Relaxed structures from a DFT study of the Ga vacancy at the threading mixed (a+c) dislocation in GaN (P63mc)

They can include metastable forms and reference structures, such as a clean host or a free molecule. Learned potentials proposed many of the starting structures, and made any amorphous part.

The defect in the dipole's cell (Ga335N336, charge +2, net moment 1 μB), relaxed in r2SCAN:
671
Lattice="19.2073 -19.3712 2.4399 18.9034 19.3712 -3.2153 0 0 10.3674" pbc="T T T"
N 16.956 11.995 -1.88
N 21.715 9.217 -1.767
N 20.168 11.989 -1.763
N 23.338 11.995 -1.79
N 15.478 14.839 -1.841
N 18.716 14.779 -1.676
Ga 13.68 10.155 -1.564
N 21.914 14.765 -1.647
N 20.609 17.542 -1.455
N 17.419 17.592 -1.474
Ga 28.046 7.462 -1.42
Ga 16.896 10.116 -1.284
Ga 26.454 10.165 -1.344
Ga 15.342 12.938 -1.335
Ga 24.914 7.431 -1.161
Ga 23.3 10.163 -1.167
Ga 24.938 12.916 -1.181
Ga 18.55 7.351 -1.141
Ga 21.76 7.392 -1.071
Ga 20.115 10.137 -1.149
Ga 18.572 12.905 -1.141
Ga 21.773 12.91 -1.094
Ga 26.602 4.727 -1.028
Ga 17.146 15.71 -1.024
Ga 20.354 15.676 -0.956
Ga 20.337 4.615 -0.904
Ga 23.509 4.652 -0.909
Ga 35.285 0.996 -0.701
Ga 32.145 1.343 -0.732
Ga 25.444 1.912 -0.667
Ga 28.567 2.083 -0.748
Ga 19.067 18.457 -0.744
Ga 19.138 1.824 -0.622
Ga 22.294 1.868 -0.62
N 32.507 4.748 -0.408
Ga 24.215 -0.891 -0.319
Ga 27.352 -0.812 -0.345
N 7.072 4.638 -0.299
Ga 34.168 3.814 -0.196
Ga 12.845 0.539 -0.137
N 10.348 4.573 -0.126
N 8.861 7.394 -0.078
Ga 26.21 -3.64 0.015
Ga 9.874 0.84 0.018
Ga 3.551 0.918 0.025
Ga 6.721 0.91 0.021
N 31.324 -4.397 0.11
N 10.526 10.206 0.086
Ga 29.486 -3.577 0.221
Ga 5.437 3.692 0.24
N 12.12 7.321 0.208
Ga 16.793 -3.794 0.313
Ga 8.648 3.661 0.315
N 13.715 4.406 0.394
Ga 7.209 6.465 0.436
N 13.726 10.177 0.409
Ga 11.923 3.573 0.545
N 29.735 4.68 0.481
N 28.045 7.419 0.514
Ga 10.428 6.409 0.626
N 15.333 7.281 0.584
N 26.43 10.161 0.599
N 15.373 12.975 0.633
Ga 31.276 -6.309 0.714
N 12.203 -4.77 0.728
N 16.92 10.125 0.682
Ga 15.402 -6.575 0.837
N 18.574 7.331 0.823
N 24.92 7.408 0.784
N 20.121 10.137 0.808
N 23.291 10.162 0.783
N 18.571 12.924 0.819
N 24.902 12.936 0.767
N 10.647 -7.442 0.898
Ga 31.359 3.781 0.943
N 17.136 4.503 0.926
N 26.654 4.677 0.909
N 21.775 7.374 0.883
Ga 12.084 9.199 0.854
N 21.752 12.928 0.859
N 17.124 15.743 0.937
N 33.458 -1.667 0.952
N 23.547 4.623 1.043
Ga 13.675 6.284 1.008
Ga 29.669 6.538 0.999
N 20.318 15.708 1.001
Ga 13.855 -9.253 1.09
N 31.978 1.872 1.126
N 20.375 4.582 1.056
Ga 28.041 9.255 1.1
Ga 13.702 12.044 1.06
N 7.554 -7.394 1.247
Ga 13.845 -4.049 1.186
Ga 33.109 -3.59 1.189
N 28.615 1.999 1.203
Ga 15.281 9.169 1.18
N 19.03 18.5 1.209
Ga 12.278 -6.574 1.344
N 9.222 -4.67 1.266
N 35.237 1.061 1.272
N 16.01 1.632 1.347
N 19.169 1.781 1.337
N 22.332 1.837 1.336
N 25.484 1.878 1.288
Ga 16.936 11.982 1.338
N 30.324 -0.559 1.368
Ga 16.957 6.399 1.401
Ga 26.523 6.53 1.381
Ga 18.514 9.2 1.401
Ga 24.887 9.249 1.367
Ga 23.341 11.993 1.444
Ga 15.452 14.803 1.377
Ga 10.699 -9.231 1.532
N 6.155 -4.611 1.491
Ga 28.262 3.842 1.539
Ga 23.381 6.483 1.547
Ga 21.721 9.228 1.463
Ga 20.157 11.981 1.463
Ga 18.698 14.752 1.545
N 11.194 -1.985 1.556
N 24.248 -0.921 1.636
N 27.374 -0.849 1.608
Ga 15.614 3.505 1.586
Ga 20.196 6.453 1.556
Ga 21.898 14.749 1.582
N 8.048 -1.852 1.672
N 4.882 -1.833 1.743
N 14.756 -1.373 1.695
N 17.904 -1.058 1.718
N 21.086 -0.962 1.662
Ga 35.116 -0.832 1.703
Ga 18.817 3.653 1.747
Ga 25.152 3.736 1.725
N 34.19 3.91 1.731
Ga 17.422 17.55 1.749
Ga 9.164 -6.502 1.789
Ga 10.826 -3.821 1.848
N 12.828 0.569 1.793
Ga 22.005 3.701 1.784
Ga 20.593 17.516 1.772
N 23.038 -3.709 1.938
Ga 32.045 -0.884 1.927
N 19.879 -3.747 2.015
N 26.244 -3.673 1.976
N 3.568 0.943 1.981
N 6.742 0.937 1.976
N 9.888 0.88 1.97
Ga 27.11 1.024 2.009
Ga 30.265 1.306 1.98
N 23.059 -14.727 2.097
Ga 7.761 -3.709 2.128
Ga 17.668 0.829 2.101
Ga 20.801 0.912 2.081
Ga 23.953 0.949 2.059
Ga 33.744 2.085 2.059
N 19.89 -14.717 2.152
N 21.631 -11.978 2.246
N 24.827 -11.97 2.232
N 23.273 -9.224 2.245
N 21.629 -6.484 2.179
N 24.822 -6.459 2.159
Ga 4.625 -3.691 2.243
N 29.5 -3.552 2.155
Ga 14.65 0.575 2.241
N 5.462 3.717 2.198
N 16.771 -14.639 2.298
N 20.099 -9.24 2.346
N 26.49 -9.2 2.305
N 28.061 -6.402 2.31
N 16.772 -3.882 2.251
Ga 29.001 -1.694 2.334
N 8.679 3.696 2.277
N 18.479 -11.958 2.408
N 18.479 -6.533 2.367
Ga 19.555 -1.881 2.435
Ga 22.714 -1.841 2.382
Ga 25.87 -1.8 2.375
Ga 12.868 -1.392 2.397
Ga 9.696 -1.003 2.375
Ga 6.511 -0.932 2.436
N 7.233 6.485 2.396
Ga 19.583 -18.449 2.488
Ga 16.389 -2.034 2.527
Ga 3.335 -0.924 2.466
N 11.956 3.594 2.503
N 16.941 -9.25 2.617
N 10.465 6.428 2.592
Ga 21.468 -15.685 2.691
N 31.345 -6.296 2.692
Ga 21.494 -4.62 2.682
Ga 24.668 -4.588 2.658
Ga 11.556 1.699 2.703
Ga 2.019 1.847 2.7
Ga 5.198 1.848 2.689
Ga 8.375 1.816 2.709
Ga 18.326 -15.668 2.775
Ga 23.224 -12.91 2.829
N 15.334 -11.932 2.762
Ga 23.241 -7.371 2.831
N 15.342 -6.559 2.774
Ga 27.925 -4.506 2.78
N 12.12 9.195 2.826
Ga 20.069 -12.916 2.912
Ga 21.703 -10.151 2.92
Ga 24.877 -10.129 2.894
Ga 20.095 -7.402 2.941
Ga 26.443 -7.333 2.886
Ga 18.392 -4.676 2.853
N 31.295 3.92 2.893
Ga 7.095 4.611 2.923
Ga 32.883 4.829 2.894
N 29.581 6.527 2.943
Ga 28.086 -10.119 3.022
N 13.789 -9.24 3.027
N 13.726 -3.784 3.005
N 13.739 6.296 2.986
N 27.984 9.236 3.042
N 13.72 12.063 3.032
Ga 16.952 -12.875 3.146
Ga 18.563 -10.151 3.105
Ga 29.679 -7.281 3.127
Ga 10.356 4.528 3.087
Ga 8.852 7.374 3.138
Ga 16.976 -7.428 3.233
N 33.11 -3.514 3.159
N 15.312 9.17 3.152
N 12.215 -11.906 3.269
N 12.215 -6.53 3.283
Ga 15.319 -4.716 3.329
N 26.473 6.491 3.322
N 24.861 9.229 3.313
Ga 10.492 10.185 3.298
N 16.954 11.997 3.304
N 15.469 14.849 3.349
Ga 31.393 -4.453 3.363
N 16.986 6.379 3.367
Ga 12.081 7.292 3.417
N 18.529 9.196 3.362
N 21.716 9.216 3.417
N 20.168 11.988 3.42
N 23.338 11.994 3.394
Ga 15.423 -10.13 3.452
N 10.649 -9.218 3.471
N 15.547 3.519 3.522
N 28.234 3.817 3.496
N 20.191 6.429 3.513
N 23.356 6.45 3.497
N 18.718 14.777 3.507
N 21.915 14.764 3.536
Ga 13.834 -12.848 3.584
Ga 13.76 4.417 3.633
Ga 13.681 10.156 3.621
Ga 13.844 -7.435 3.678
N 9.108 -6.47 3.731
N 35.097 -0.785 3.653
N 18.781 3.624 3.706
N 21.971 3.662 3.739
N 25.12 3.693 3.673
Ga 29.861 4.773 3.719
Ga 28.064 7.453 3.729
N 20.615 17.54 3.729
N 17.435 17.586 3.708
N 10.732 -3.742 3.782
N 32.093 -0.548 3.775
Ga 15.299 7.286 3.794
Ga 26.455 10.164 3.834
Ga 15.339 12.946 3.848
Ga 12.279 -10.104 3.906
N 30.229 1.295 3.913
Ga 16.896 10.118 3.899
Ga 12.35 -4.723 3.974
N 20.756 0.865 4.035
N 23.909 0.903 4.014
N 27.081 0.99 3.963
N 33.764 2.136 4.016
Ga 18.552 7.351 4.043
Ga 24.923 7.429 4.02
Ga 20.116 10.136 4.034
Ga 23.302 10.161 4.015
Ga 18.572 12.903 4.043
Ga 24.938 12.916 4.001
Ga 10.712 -7.414 4.142
N 7.697 -3.664 4.074
N 17.623 0.791 4.05
Ga 17.09 4.555 4.139
Ga 26.659 4.727 4.122
Ga 21.764 7.391 4.112
Ga 21.773 12.91 4.089
N 4.576 -3.656 4.194
Ga 33.487 -1.707 4.211
N 14.614 0.548 4.174
Ga 17.147 15.708 4.157
Ga 20.354 15.675 4.228
N 22.668 -1.888 4.336
N 25.834 -1.845 4.33
N 28.959 -1.771 4.283
N 12.819 -1.326 4.333
N 9.638 -0.953 4.334
Ga 20.345 4.616 4.279
Ga 23.53 4.652 4.27
N 19.579 -18.413 4.444
N 19.507 -1.933 4.39
N 3.286 -0.883 4.421
N 6.453 -0.887 4.391
Ga 28.584 2.098 4.414
Ga 19.074 18.457 4.439
Ga 7.582 -7.393 4.487
Ga 9.251 -4.69 4.51
N 16.389 -2.11 4.477
Ga 35.291 1.012 4.497
Ga 32.09 1.383 4.526
Ga 25.451 1.916 4.518
N 21.487 -15.663 4.644
N 21.447 -4.658 4.634
N 24.646 -4.619 4.617
Ga 15.985 1.711 4.568
Ga 19.14 1.825 4.562
N 5.152 1.888 4.644
Ga 22.298 1.869 4.563
N 18.346 -15.636 4.725
Ga 6.15 -4.625 4.726
Ga 30.312 -0.552 4.653
N 11.493 1.781 4.661
N 1.972 1.888 4.654
N 8.334 1.863 4.666
N 23.234 -12.893 4.783
N 23.223 -7.385 4.786
N 26.449 -7.347 4.85
N 18.317 -4.73 4.797
N 27.922 -4.556 4.751
Ga 11.143 -2.069 4.789
Ga 27.354 -0.809 4.842
N 20.063 -12.898 4.862
N 21.689 -10.148 4.871
N 24.883 -10.124 4.852
N 20.051 -7.42 4.888
Ga 8.018 -1.883 4.899
Ga 14.73 -1.284 4.932
Ga 17.882 -0.993 4.94
Ga 21.058 -0.923 4.888
Ga 24.216 -0.888 4.864
Ga 34.076 3.887 4.912
N 7.071 4.638 4.885
N 18.529 -10.145 5.049
N 28.112 -10.115 4.987
Ga 4.859 -1.855 4.971
Ga 12.845 0.54 5.046
N 16.932 -12.836 5.089
N 29.719 -7.291 5.101
N 10.348 4.573 5.058
N 8.86 7.393 5.105
Ga 18.04 -17.492 5.186
N 16.909 -7.449 5.175
Ga 19.866 -3.703 5.247
Ga 23.012 -3.677 5.165
Ga 26.214 -3.639 5.197
Ga 9.873 0.84 5.202
Ga 3.551 0.919 5.208
Ga 6.72 0.911 5.205
Ga 23.103 -14.754 5.327
N 15.2 -4.803 5.267
N 31.324 -4.395 5.301
N 10.525 10.204 5.269
Ga 19.959 -14.753 5.387
N 15.38 -10.117 5.393
Ga 21.631 -6.456 5.411
Ga 24.804 -6.435 5.386
Ga 29.489 -3.588 5.416
Ga 5.435 3.692 5.424
N 12.12 7.321 5.391
N 13.813 -12.761 5.542
Ga 21.671 -11.988 5.479
Ga 24.841 -11.981 5.458
Ga 23.283 -9.214 5.475
Ga 26.476 -9.199 5.527
Ga 28.022 -6.393 5.529
Ga 16.794 -3.791 5.496
Ga 8.647 3.661 5.498
Ga 16.905 -14.683 5.569
Ga 18.554 -11.967 5.644
Ga 20.136 -9.226 5.582
N 13.769 -7.468 5.619
Ga 18.507 -6.493 5.607
N 13.716 4.406 5.578
Ga 7.209 6.464 5.619
N 13.725 10.177 5.593
Ga 11.923 3.573 5.729
N 29.747 4.711 5.748
N 28.011 7.439 5.678
N 12.216 -10.126 5.847
Ga 10.428 6.408 5.81
N 15.333 7.281 5.767
N 26.421 10.169 5.781
N 15.373 12.972 5.815
Ga 17.012 -9.235 5.855
Ga 31.278 -6.309 5.901
N 12.203 -4.765 5.912
N 16.92 10.125 5.865
Ga 15.455 -11.913 5.973
Ga 15.404 -6.57 6.018
N 18.573 7.331 6.007
N 24.914 7.412 5.968
Ga 12.084 9.198 6.038
N 20.12 10.137 5.992
N 23.288 10.164 5.966
N 18.571 12.923 6.003
N 21.751 12.929 6.043
N 24.899 12.939 5.95
N 10.646 -7.436 6.083
N 17.136 4.503 6.11
N 26.648 4.688 6.069
N 21.772 7.375 6.066
N 17.125 15.739 6.119
N 33.475 -1.654 6.154
N 20.375 4.582 6.239
N 23.546 4.625 6.223
Ga 13.675 6.284 6.191
Ga 29.627 6.669 6.202
Ga 13.699 12.046 6.243
N 20.318 15.707 6.184
Ga 13.86 -9.246 6.268
N 30.934 4.413 6.288
Ga 28.025 9.275 6.285
N 7.553 -7.393 6.431
Ga 13.845 -4.044 6.37
Ga 33.111 -3.544 6.399
N 28.62 2.018 6.362
Ga 15.281 9.169 6.363
N 19.026 18.498 6.393
Ga 12.301 -11.908 6.474
Ga 12.278 -6.571 6.525
N 9.222 -4.668 6.451
N 35.307 1.056 6.453
N 32.155 1.351 6.469
N 16.011 1.632 6.53
N 19.17 1.781 6.521
N 22.335 1.837 6.52
N 25.492 1.882 6.476
Ga 16.936 11.981 6.52
N 30.294 -0.603 6.578
Ga 16.956 6.398 6.585
Ga 26.506 6.531 6.568
Ga 18.513 9.2 6.584
Ga 21.719 9.229 6.647
Ga 24.882 9.252 6.551
Ga 20.156 11.981 6.646
Ga 23.339 11.995 6.627
Ga 15.453 14.798 6.555
Ga 10.698 -9.227 6.709
N 6.155 -4.611 6.674
N 11.193 -1.984 6.74
Ga 20.194 6.453 6.739
Ga 23.376 6.484 6.729
Ga 18.698 14.751 6.728
N 21.086 -0.962 6.845
N 24.247 -0.921 6.819
N 27.374 -0.855 6.794
Ga 15.613 3.505 6.769
Ga 28.178 3.809 6.756
N 34.052 3.934 6.835
Ga 21.898 14.749 6.765
N 8.048 -1.852 6.856
N 4.884 -1.833 6.926
N 14.755 -1.375 6.879
N 17.903 -1.058 6.902
Ga 35.135 -0.837 6.886
Ga 18.816 3.653 6.93
Ga 25.143 3.739 6.906
Ga 17.415 17.545 6.932
Ga 9.163 -6.5 6.971
Ga 10.826 -3.819 7.031
Ga 32.125 -0.569 7.018
N 12.829 0.57 6.976
Ga 22.003 3.702 6.966
Ga 20.59 17.516 6.955
N 18.006 -17.446 7.141
N 23.039 -3.709 7.122
Ga 30.256 1.309 7.117
N 19.879 -3.746 7.198
N 26.245 -3.676 7.159
N 3.573 0.944 7.164
N 6.744 0.938 7.159
N 9.889 0.881 7.153
Ga 23.956 0.949 7.242
Ga 27.117 1.014 7.191
Ga 33.793 2.049 7.19
N 19.882 -14.719 7.339
N 23.057 -14.727 7.282
N 24.821 -6.46 7.343
Ga 7.761 -3.708 7.312
Ga 17.669 0.829 7.285
Ga 20.802 0.912 7.265
N 21.631 -11.978 7.43
N 24.826 -11.971 7.416
N 23.274 -9.224 7.428
N 21.63 -6.483 7.362
N 16.773 -3.882 7.434
Ga 4.625 -3.691 7.426
N 29.504 -3.582 7.359
Ga 14.65 0.575 7.424
N 5.457 3.718 7.382
N 16.782 -14.629 7.517
N 20.102 -9.238 7.529
N 26.489 -9.203 7.488
N 28.058 -6.41 7.493
Ga 29.022 -1.71 7.52
N 8.678 3.697 7.461
N 30.98 4.101 7.518
N 18.483 -11.951 7.589
N 18.481 -6.532 7.551
Ga 19.555 -1.881 7.619
Ga 22.714 -1.84 7.565
Ga 25.871 -1.801 7.558
Ga 12.867 -1.389 7.58
Ga 9.696 -1.002 7.559
Ga 3.338 -0.923 7.65
Ga 6.511 -0.931 7.619
N 7.231 6.486 7.579
Ga 19.58 -18.446 7.665
Ga 16.388 -2.034 7.711
N 11.956 3.595 7.686
N 16.949 -9.248 7.799
Ga 24.668 -4.589 7.841
N 10.464 6.428 7.776
Ga 21.465 -15.686 7.876
N 15.341 -11.926 7.931
N 31.343 -6.298 7.877
Ga 21.495 -4.619 7.866
Ga 11.556 1.7 7.886
Ga 2.026 1.847 7.885
Ga 5.2 1.849 7.873
Ga 8.376 1.816 7.893
Ga 18.326 -15.681 7.979
Ga 23.224 -12.91 8.013
Ga 23.241 -7.372 8.015
N 15.344 -6.561 7.957
Ga 18.392 -4.675 8.037
Ga 27.918 -4.518 7.966
Ga 32.722 4.726 8.023
N 12.12 9.195 8.01
Ga 20.069 -12.916 8.096
Ga 21.704 -10.151 8.104
Ga 24.877 -10.13 8.078
Ga 20.097 -7.401 8.126
Ga 26.441 -7.337 8.071
Ga 7.093 4.611 8.106
N 29.574 6.535 8.117
Ga 28.085 -10.12 8.205
N 13.795 -9.243 8.211
N 13.727 -3.787 8.191
N 13.738 6.296 8.169
N 27.983 9.231 8.226
N 13.72 12.063 8.216
Ga 16.965 -12.864 8.333
Ga 18.57 -10.148 8.291
Ga 29.678 -7.284 8.31
Ga 10.355 4.529 8.27
Ga 8.85 7.375 8.322
N 15.312 9.17 8.335
N 12.224 -11.939 8.431
Ga 16.979 -7.424 8.418
N 33.107 -3.52 8.359
N 12.216 -6.533 8.465
Ga 15.32 -4.717 8.513
Ga 31.366 -4.442 8.526
N 26.467 6.488 8.511
N 18.529 9.196 8.546
N 24.86 9.231 8.497
Ga 10.491 10.185 8.482
Ga 15.438 -10.111 8.642
N 16.985 6.379 8.551
Ga 12.08 7.292 8.601
N 10.65 -9.227 8.653
N 15.544 3.519 8.705
N 28.116 3.769 8.669
N 20.189 6.428 8.697
N 23.35 6.45 8.68
N 35.084 -0.802 8.838
Ga 13.759 4.417 8.816
Ga 13.874 -12.705 8.864
Ga 13.846 -7.432 8.863
N 9.11 -6.473 8.915
N 18.776 3.623 8.889
N 21.958 3.659 8.921
N 25.085 3.688 8.855
Ga 29.667 4.791 8.93
N 10.733 -3.743 8.966
N 32.086 -0.522 8.966
N 30.243 1.386 9.049
Ga 15.298 7.286 8.978
Ga 12.286 -10.092 9.083
N 27.075 0.978 9.147
N 33.81 2.141 9.143
Ga 12.35 -4.724 9.158
N 17.622 0.789 9.234
N 20.753 0.863 9.218
N 23.904 0.898 9.197
Ga 10.714 -7.415 9.326
N 7.698 -3.665 9.258
Ga 33.447 -1.726 9.347
Ga 17.086 4.555 9.323
N 4.575 -3.655 9.378
N 14.614 0.547 9.357
N 22.667 -1.891 9.52
N 25.832 -1.849 9.514
N 28.974 -1.749 9.474
N 12.818 -1.326 9.516
N 9.638 -0.954 9.518
N 19.597 -18.412 9.624
N 19.506 -1.936 9.574
N 3.284 -0.884 9.604
N 6.453 -0.887 9.575
Ga 7.578 -7.387 9.672
Ga 9.252 -4.691 9.694
N 16.388 -2.112 9.661
N 21.474 -15.66 9.829
N 21.445 -4.661 9.818
N 24.644 -4.62 9.801
Ga 30.324 -0.508 9.791
Ga 15.984 1.711 9.752
N 11.493 1.781 9.845
N 1.973 1.886 9.84
N 5.153 1.887 9.828
N 8.335 1.863 9.85
N 18.311 -15.637 9.924
Ga 6.149 -4.623 9.91
N 27.919 -4.553 9.934
N 20.054 -12.899 10.044
N 23.23 -12.893 9.967
N 24.882 -10.124 10.036
N 23.221 -7.387 9.97
N 26.449 -7.346 10.034
N 18.315 -4.735 9.982
Ga 11.143 -2.069 9.973
N 21.685 -10.149 10.055
N 20.048 -7.424 10.072
Ga 8.018 -1.884 10.083
Ga 14.729 -1.285 10.116
Ga 17.881 -0.995 10.124
Ga 21.056 -0.925 10.072
N 18.523 -10.153 10.235
N 28.111 -10.115 10.171
Ga 4.857 -1.854 10.154
N 16.913 -12.84 10.27
N 29.718 -7.291 10.284
Ga 23.011 -3.679 10.349
Ga 18.065 -17.502 10.383
N 16.905 -7.46 10.359
Ga 19.864 -3.706 10.431
Ga 23.097 -14.753 10.51
N 15.2 -4.808 10.451
Ga 19.942 -14.752 10.573
Ga 24.839 -11.981 10.642
N 15.368 -10.143 10.579
Ga 21.628 -6.458 10.595
Ga 24.802 -6.436 10.57
Ga 16.831 -14.69 10.721
Ga 21.666 -11.989 10.663
Ga 23.28 -9.216 10.659
Ga 26.476 -9.198 10.711
Ga 28.022 -6.391 10.713
N 13.796 -12.81 10.757
Ga 18.542 -11.976 10.832
Ga 20.131 -9.23 10.767
N 13.767 -7.476 10.802
Ga 18.503 -6.499 10.792
N 12.213 -10.143 11.019
Ga 17.003 -9.246 11.044
Ga 15.448 -11.937 11.2
Ga 12.297 -11.906 11.71
N 18.011 -17.454 12.337
